Relaxed structures: Ge0.875Sn0.125/Si0.78125Ge0.21875 on Si0.375Ge0.625(001)

Each layer is strained to the substrate's lattice, and an alloy is one quasirandom cell.

A superlattice of the two layers (Ge52Si39Sn5), relaxed in r2SCAN:
96
Lattice="7.8743 0 0 0 7.8743 0 0 0 33.9559" pbc="T T T"
Ge 3.964 3.932 0.739
Ge 7.851 3.956 0.712
Ge 7.865 7.847 0.742
Ge 3.952 7.873 0.756
Ge 1.956 3.964 2.12
Ge 5.922 3.942 2.208
Ge 1.961 7.843 2.177
Ge 5.921 7.859 2.214
Ge 1.889 1.995 3.51
Ge 5.993 1.964 3.624
Ge 1.985 5.872 3.633
Ge 5.897 5.899 3.683
Ge 0.057 1.99 5.083
Sn 3.889 1.985 5.101
Ge 0.027 5.882 5.079
Ge 3.917 5.871 5.142
Ge 0.107 7.863 6.476
Ge 0.03 3.948 6.572
Ge 3.811 7.793 6.604
Ge 3.921 3.997 6.7
Sn 5.935 0.051 8.016
Ge 5.949 3.917 8.036
Ge 1.937 3.972 8.12
Ge 1.918 7.832 8.107
Ge 1.89 1.964 9.504
Ge 6.003 2.067 9.579
Ge 1.946 5.904 9.633
Sn 5.9 5.839 9.727
Ge 0.03 1.995 11.083
Sn 3.925 1.986 11.094
Ge 0.105 5.892 11.189
Ge 3.811 5.892 11.219
Ge 0.024 0.011 12.549
Ge 0.05 3.937 12.597
Ge 3.887 3.994 12.712
Ge 3.913 7.82 12.68
Ge 5.941 3.978 14.035
Ge 5.951 7.841 14.029
Ge 1.922 0 14.082
Ge 1.93 3.946 14.137
Ge 5.999 1.971 15.411
Ge 1.872 1.959 15.506
Ge 5.938 5.912 15.539
Ge 1.936 5.925 15.566
Sn 3.965 1.942 16.973
Ge 7.843 1.97 16.998
Ge 3.944 5.938 16.975
Ge 7.866 5.908 17.035
Si 7.857 0.007 18.402
Si 7.863 3.933 18.413
Ge 3.949 4.025 18.476
Si 3.954 7.786 18.481
Si 1.949 0.007 19.738
Si 1.933 3.928 19.776
Si 5.944 3.957 19.814
Si 5.927 7.853 19.792
Si 1.964 1.955 21.096
Si 5.912 1.962 21.116
Ge 1.937 5.919 21.137
Si 5.935 5.911 21.164
Si 3.932 1.939 22.434
Si 0.006 1.96 22.458
Si 3.954 5.934 22.475
Si 7.857 5.913 22.533
Si 3.939 0.013 23.827
Si 7.873 0.015 23.832
Si 0.024 3.922 23.813
Ge 3.912 3.924 23.806
Si 1.963 0.025 25.162
Si 5.913 0.028 25.167
Si 1.941 3.912 25.189
Ge 5.935 3.907 25.195
Si 1.937 1.96 26.526
Ge 1.96 5.914 26.548
Si 5.937 1.933 26.551
Ge 5.914 5.941 26.574
Ge 3.934 1.937 27.877
Si 0.003 1.955 27.909
Si 3.93 5.933 27.932
Si 0.007 5.914 27.961
Si 0.007 0.01 29.28
Si 0 3.922 29.265
Ge 3.94 3.946 29.283
Si 3.932 7.863 29.286
Si 1.97 0.026 30.617
Si 5.906 0.004 30.612
Si 1.943 3.905 30.626
Si 5.934 3.928 30.638
Si 5.908 5.911 31.95
Si 1.966 1.963 31.987
Si 5.912 1.957 31.971
Ge 1.97 5.905 31.973
Si 3.947 1.963 33.312
Si 7.868 1.955 33.322
Si 3.976 5.905 33.323
Si 7.839 5.912 33.299
